Relaxed structures from a DFT study of Hg on Ge's site in Ge (Fd-3m)

They can include metastable forms and reference structures, such as a clean host or a free molecule. Learned potentials proposed many of the starting structures, and made any amorphous part.

A periodic cell (Ge215Hg, charge -1, net moment 1 μB), relaxed in HSE06:
216
Lattice="-16.9712 0.0001 0 -0.0001 16.9732 0 0 0 -16.9735" pbc="T T T"
Ge -16.267 0.712 -16.27
Ge -10.608 0.711 -16.268
Ge -4.946 0.713 -16.272
Ge -13.441 3.54 -16.27
Ge -7.77 3.544 -16.275
Ge -2.113 3.534 -16.265
Ge -16.253 6.359 -16.255
Ge -10.606 6.366 -16.267
Ge -13.437 9.192 -16.269
Ge -7.778 9.196 -16.264
Ge -16.269 12.019 -16.271
Ge -10.607 12.024 -16.265
Ge -4.952 12.023 -16.263
Ge -13.438 14.854 -16.267
Ge -7.779 14.854 -16.266
Ge -2.122 14.852 -16.267
Ge -4.97 6.395 -16.249
Ge -2.15 9.224 -16.239
Ge -12.024 2.124 -14.854
Ge -6.362 2.125 -14.856
Ge -9.191 4.951 -14.854
Ge -3.539 4.959 -14.864
Ge -12.019 7.782 -14.852
Ge -0.713 7.786 -14.861
Ge -14.852 10.608 -14.854
Ge -9.194 10.61 -14.851
Ge -12.024 13.439 -14.852
Ge -6.366 13.439 -14.851
Ge -0.707 13.438 -14.852
Ge -14.852 16.269 -14.854
Ge -9.194 16.269 -14.853
Ge -3.538 16.267 -14.853
Ge -0.714 2.111 -14.842
Ge -14.834 4.959 -14.836
Ge -6.389 7.776 -14.828
Ge -3.532 10.639 -14.821
Ge -13.438 0.711 -13.44
Ge -7.778 0.71 -13.441
Ge -2.125 0.699 -13.429
Ge -16.267 3.54 -13.443
Ge -10.608 3.537 -13.441
Ge -4.946 3.541 -13.442
Ge -13.424 6.369 -13.426
Ge -7.796 6.366 -13.42
Ge -2.122 6.367 -13.444
Ge -16.268 9.192 -13.44
Ge -10.606 9.196 -13.436
Ge -4.953 9.197 -13.438
Ge -13.438 12.023 -13.439
Ge -7.778 12.022 -13.437
Ge -2.122 12.043 -13.417
Ge -16.265 14.854 -13.44
Ge -10.608 14.853 -13.439
Ge -4.952 14.852 -13.437
Ge -14.852 2.124 -12.026
Ge -9.194 2.122 -12.026
Ge -3.538 2.123 -12.023
Ge -12.017 4.95 -12.019
Ge -6.365 4.951 -12.023
Ge -0.71 4.953 -12.025
Ge -14.85 7.782 -12.022
Ge -9.2 7.782 -12.013
Ge -3.536 7.78 -12.025
Ge -12.023 10.61 -12.024
Ge -6.364 10.608 -12.02
Ge -0.707 10.61 -12.022
Ge -14.85 13.438 -12.025
Ge -9.193 13.437 -12.023
Ge -3.538 13.446 -12.012
Ge -12.023 16.268 -12.025
Ge -6.366 16.267 -12.025
Ge -0.706 16.263 -12.019
Ge -16.265 0.711 -10.61
Ge -10.608 0.708 -10.61
Ge -4.952 0.706 -10.61
Ge -13.439 3.537 -10.61
Ge -7.78 3.535 -10.611
Ge -2.123 3.537 -10.608
Ge -16.265 6.366 -10.608
Ge -10.609 6.365 -10.61
Ge -4.949 6.365 -10.608
Ge -13.435 9.196 -10.608
Ge -7.776 9.194 -10.604
Ge -2.121 9.193 -10.608
Ge -16.263 12.024 -10.609
Ge -10.607 12.022 -10.608
Ge -4.95 12.02 -10.605
Ge -13.437 14.853 -10.609
Ge -7.778 14.851 -10.609
Ge -2.123 14.852 -10.61
Ge -12.025 2.122 -9.196
Ge -6.366 2.12 -9.197
Ge -0.708 2.123 -9.193
Ge -9.201 4.948 -9.203
Ge -14.851 4.95 -9.193
Ge -3.536 4.95 -9.19
Ge -12.012 7.782 -9.201
Ge -6.361 7.778 -9.189
Ge -0.708 7.778 -9.19
Ge -14.849 10.61 -9.194
Ge -9.19 10.608 -9.192
Ge -3.535 10.605 -9.189
Ge -12.022 13.437 -9.194
Ge -6.365 13.434 -9.192
Ge -0.705 13.444 -9.2
Ge -14.851 16.269 -9.195
Ge -9.193 16.266 -9.195
Ge -3.539 16.254 -9.204
Ge -13.439 0.71 -7.78
Ge -7.779 0.706 -7.78
Ge -2.124 0.686 -7.801
Ge -16.272 3.543 -7.772
Ge -10.609 3.534 -7.782
Ge -4.954 3.531 -7.781
Ge -13.419 6.365 -7.796
Ge -7.793 6.362 -7.794
Ge -2.121 6.363 -7.772
Ge -16.262 9.195 -7.779
Ge -10.603 9.193 -7.777
Ge -4.94 9.183 -7.766
Ge -13.435 12.022 -7.779
Ge -7.775 12.018 -7.776
Ge -2.12 12.033 -7.79
Ge -4.951 14.847 -7.779
Ge -16.264 14.853 -7.78
Ge -10.607 14.851 -7.78
Ge -14.853 2.125 -6.363
Ge -9.196 2.12 -6.368
Ge -3.533 2.09 -6.397
Ge -12.02 4.95 -6.367
Ge -6.384 4.952 -6.385
Ge -14.826 7.776 -6.389
Ge -9.188 7.778 -6.362
Ge -12.018 10.608 -6.365
Ge -6.359 10.602 -6.359
Ge -0.711 10.621 -6.378
Ge -14.85 13.438 -6.367
Ge -9.191 13.434 -6.365
Ge -3.536 13.433 -6.363
Ge -12.024 16.267 -6.367
Ge -6.365 16.261 -6.366
Ge -0.708 16.266 -6.367
Ge -0.713 4.951 -6.346
Ge -3.529 7.768 -6.339
Ge -10.608 0.705 -4.954
Ge -4.955 0.705 -4.956
Ge -7.78 3.531 -4.955
Ge -2.159 3.508 -4.98
Ge -4.959 6.324 -4.959
Ge -16.246 6.392 -4.971
Ge -10.606 6.364 -4.95
Ge -13.436 9.196 -4.953
Ge -2.09 9.193 -4.95
Ge -16.262 12.022 -4.952
Ge -10.604 12.02 -4.951
Ge -7.778 14.847 -4.952
Ge -13.435 14.851 -4.953
Ge -2.122 14.851 -4.95
Ge -16.27 0.712 -4.947
Ge -13.439 3.54 -4.948
Ge -7.765 9.183 -4.94
Ge -4.941 12.011 -4.942
Ge -3.566 4.885 -3.569
Ge -0.639 7.813 -3.555
Ge -12.02 2.122 -3.539
Ge -6.395 2.091 -3.534
Ge -0.717 2.135 -3.542
Ge -14.859 4.957 -3.54
Ge -9.188 4.95 -3.537
Ge -12.022 7.78 -3.537
Ge -6.338 7.769 -3.529
Ge -14.82 10.638 -3.532
Ge -9.188 10.605 -3.536
Ge -3.528 10.586 -3.527
Ge -12.011 13.446 -3.539
Ge -6.362 13.433 -3.536
Ge -0.708 13.434 -3.536
Ge -14.851 16.266 -3.539
Ge -9.203 16.254 -3.539
Ge -3.537 16.268 -3.538
Ge -4.979 3.509 -2.16
Ge -13.425 0.697 -2.125
Ge -7.8 0.686 -2.124
Ge -2.124 0.714 -2.124
Ge -16.259 3.53 -2.114
Ge -10.606 3.537 -2.123
Ge -13.442 6.367 -2.123
Ge -7.771 6.363 -2.122
Hg -2.151 6.375 -2.147
Ge -16.237 9.223 -2.147
Ge -10.606 9.193 -2.121
Ge -4.954 9.197 -2.088
Ge -13.416 12.043 -2.122
Ge -7.79 12.035 -2.12
Ge -2.12 12.016 -2.12
Ge -16.265 14.852 -2.123
Ge -10.609 14.852 -2.123
Ge -4.949 14.851 -2.122
Ge -14.837 2.109 -0.715
Ge -9.191 2.123 -0.708
Ge -3.541 2.136 -0.718
Ge -0.659 4.919 -0.666
Ge -12.023 4.953 -0.71
Ge -6.344 4.953 -0.714
Ge -14.857 7.786 -0.712
Ge -9.189 7.779 -0.708
Ge -12.019 10.611 -0.707
Ge -6.38 10.624 -0.71
Ge -0.708 10.595 -0.707
Ge -14.85 13.438 -0.707
Ge -9.2 13.445 -0.705
Ge -3.536 13.434 -0.708
Ge -12.017 16.263 -0.706
Ge -6.365 16.267 -0.708
Ge -0.71 16.268 -0.71
Ge -3.556 7.817 -0.643

A periodic cell (Ge215Hg, charge -2), relaxed in HSE06:
216
Lattice="-16.9712 0.0001 0 -0.0001 16.9732 0 0 0 -16.9735" pbc="T T T"
Ge -16.251 0.668 -16.253
Ge -10.607 0.707 -16.268
Ge -4.964 0.746 -16.253
Ge -13.447 3.526 -16.276
Ge -7.776 3.538 -16.264
Ge -2.161 3.549 -16.253
Ge -16.275 6.354 -16.276
Ge -10.609 6.364 -16.266
Ge -4.953 6.362 -16.264
Ge -13.437 9.192 -16.266
Ge -7.778 9.195 -16.266
Ge -2.122 9.194 -16.268
Ge -16.262 12.026 -16.264
Ge -10.606 12.024 -16.266
Ge -4.941 12.034 -16.276
Ge -13.439 14.849 -16.264
Ge -2.083 14.838 -16.253
Ge -7.769 14.861 -16.276
Ge -12.024 2.122 -14.853
Ge -0.712 2.117 -14.877
Ge -14.855 4.946 -14.856
Ge -9.193 4.95 -14.853
Ge -12.024 7.778 -14.852
Ge -6.364 7.78 -14.853
Ge -0.707 7.777 -14.853
Ge -14.851 10.608 -14.853
Ge -9.191 10.61 -14.852
Ge -3.537 10.611 -14.853
Ge -12.021 13.438 -14.853
Ge -6.36 13.442 -14.856
Ge -9.191 16.265 -14.853
Ge -3.532 16.27 -14.877
Ge -6.387 2.112 -14.829
Ge -3.527 4.973 -14.829
Ge -0.717 13.414 -14.829
Ge -14.828 16.275 -14.829
Ge -13.418 0.705 -13.42
Ge -7.796 0.71 -13.42
Ge -2.122 0.707 -13.449
Ge -16.275 3.526 -13.448
Ge -10.609 3.537 -13.439
Ge -4.953 3.538 -13.441
Ge -13.44 6.361 -13.441
Ge -7.778 6.364 -13.438
Ge -2.125 6.383 -13.42
Ge -16.264 9.193 -13.439
Ge -10.608 9.194 -13.438
Ge -4.951 9.195 -13.439
Ge -13.437 12.024 -13.438
Ge -7.775 12.026 -13.441
Ge -2.119 12.005 -13.42
Ge -16.262 14.849 -13.44
Ge -10.606 14.851 -13.439
Ge -4.941 14.861 -13.448
Ge -14.852 2.122 -12.025
Ge -9.202 2.123 -12.014
Ge -3.535 2.12 -12.028
Ge -6.364 4.949 -12.023
Ge -0.707 4.949 -12.025
Ge -12.024 4.95 -12.025
Ge -14.851 7.778 -12.025
Ge -9.193 7.779 -12.024
Ge -3.538 7.788 -12.014
Ge -12.022 10.609 -12.024
Ge -6.365 10.61 -12.025
Ge -0.706 10.599 -12.014
Ge -14.851 13.438 -12.023
Ge -9.191 13.437 -12.025
Ge -3.537 13.438 -12.025
Ge -12.013 16.265 -12.014
Ge -6.363 16.265 -12.025
Ge -0.709 16.267 -12.028
Ge -16.266 0.707 -10.608
Ge -10.607 0.707 -10.608
Ge -4.949 0.707 -10.608
Ge -13.437 3.537 -10.61
Ge -7.778 3.537 -10.607
Ge -2.122 3.534 -10.608
Ge -16.264 6.364 -10.61
Ge -10.608 6.364 -10.608
Ge -4.951 6.364 -10.607
Ge -13.437 9.194 -10.608
Ge -7.778 9.194 -10.608
Ge -2.122 9.194 -10.608
Ge -16.264 12.024 -10.607
Ge -10.608 12.024 -10.608
Ge -4.951 12.024 -10.61
Ge -13.437 14.851 -10.607
Ge -7.778 14.851 -10.61
Ge -2.122 14.853 -10.608
Ge -12.013 2.123 -9.203
Ge -6.363 2.122 -9.192
Ge -0.709 2.12 -9.189
Ge -14.851 4.95 -9.194
Ge -3.537 4.949 -9.192
Ge -9.191 4.95 -9.192
Ge -12.022 7.779 -9.193
Ge -6.365 7.778 -9.192
Ge -0.706 7.788 -9.203
Ge -14.851 10.61 -9.192
Ge -9.193 10.609 -9.193
Ge -3.538 10.599 -9.203
Ge -12.024 13.437 -9.192
Ge -6.364 13.438 -9.194
Ge -0.707 13.438 -9.192
Ge -14.852 16.265 -9.192
Ge -9.202 16.265 -9.203
Ge -3.535 16.267 -9.189
Ge -13.418 0.71 -7.797
Ge -7.796 0.705 -7.797
Ge -2.122 0.707 -7.768
Ge -16.262 3.538 -7.776
Ge -10.606 3.537 -7.778
Ge -4.941 3.526 -7.769
Ge -13.437 6.364 -7.779
Ge -7.776 6.362 -7.776
Ge -2.119 6.382 -7.797
Ge -16.264 9.195 -7.778
Ge -10.608 9.194 -7.778
Ge -4.951 9.193 -7.778
Ge -13.44 12.026 -7.776
Ge -7.778 12.024 -7.779
Ge -2.125 12.005 -7.797
Ge -4.953 14.849 -7.776
Ge -16.275 14.861 -7.769
Ge -10.609 14.851 -7.778
Ge -14.828 2.112 -6.388
Ge -9.191 2.122 -6.364
Ge -12.021 4.95 -6.364
Ge -6.36 4.946 -6.361
Ge -0.717 4.973 -6.388
Ge -14.851 7.78 -6.364
Ge -9.191 7.778 -6.365
Ge -3.537 7.777 -6.364
Ge -12.024 10.61 -6.365
Ge -6.364 10.608 -6.364
Ge -0.707 10.61 -6.364
Ge -14.855 13.442 -6.361
Ge -9.193 13.438 -6.364
Ge -3.527 13.415 -6.388
Ge -12.024 16.265 -6.364
Ge -6.387 16.275 -6.388
Ge -3.532 2.118 -6.34
Ge -0.712 16.27 -6.34
Ge -16.252 0.746 -4.964
Ge -4.964 0.668 -4.964
Ge -13.439 3.538 -4.953
Ge -2.083 3.549 -4.964
Ge -16.262 6.362 -4.953
Ge -10.606 6.364 -4.951
Ge -13.437 9.195 -4.951
Ge -7.778 9.193 -4.951
Ge -10.609 12.024 -4.951
Ge -4.953 12.026 -4.953
Ge -7.776 14.849 -4.953
Ge -2.161 14.839 -4.964
Ge -10.607 0.707 -4.949
Ge -7.769 3.526 -4.941
Ge -4.941 6.354 -4.941
Ge -2.122 9.194 -4.949
Ge -16.275 12.034 -4.941
Ge -13.447 14.861 -4.941
Ge -0.678 2.151 -3.566
Ge -3.566 16.237 -3.566
Ge -12.027 2.121 -3.535
Ge -6.34 2.118 -3.532
Ge -9.191 4.949 -3.537
Ge -3.532 4.925 -3.532
Ge -14.828 4.973 -3.527
Ge -12.013 7.789 -3.537
Ge -6.363 7.777 -3.537
Ge -0.709 7.774 -3.535
Ge -14.852 10.611 -3.537
Ge -9.202 10.599 -3.538
Ge -3.535 10.613 -3.535
Ge -12.024 13.438 -3.537
Ge -6.387 13.415 -3.527
Ge -0.712 13.462 -3.532
Ge -14.876 16.27 -3.532
Ge -9.188 16.267 -3.535
Ge -16.252 3.549 -2.161
Ge -4.964 14.839 -2.161
Ge -13.448 0.707 -2.122
Ge -7.767 0.707 -2.122
Hg -2.121 0.707 -2.121
Ge -10.607 3.534 -2.122
Ge -4.964 3.549 -2.083
Ge -13.418 6.382 -2.124
Ge -7.797 6.383 -2.119
Ge -2.122 6.353 -2.122
Ge -16.266 9.194 -2.122
Ge -10.607 9.194 -2.122
Ge -4.949 9.194 -2.122
Ge -13.418 12.005 -2.119
Ge -7.796 12.005 -2.124
Ge -2.122 12.034 -2.122
Ge -16.251 14.838 -2.083
Ge -10.607 14.853 -2.122
Ge -14.876 2.117 -0.712
Ge -9.188 2.121 -0.708
Ge -3.566 2.151 -0.678
Ge -12.024 4.949 -0.706
Ge -0.712 4.925 -0.712
Ge -6.387 4.973 -0.717
Ge -14.852 7.777 -0.707
Ge -9.202 7.788 -0.706
Ge -3.535 7.774 -0.708
Ge -12.013 10.599 -0.706
Ge -6.363 10.611 -0.707
Ge -0.709 10.613 -0.708
Ge -14.827 13.414 -0.717
Ge -9.191 13.438 -0.707
Ge -3.532 13.462 -0.712
Ge -0.677 16.235 -0.677
Ge -12.027 16.267 -0.708
Ge -6.34 16.27 -0.711
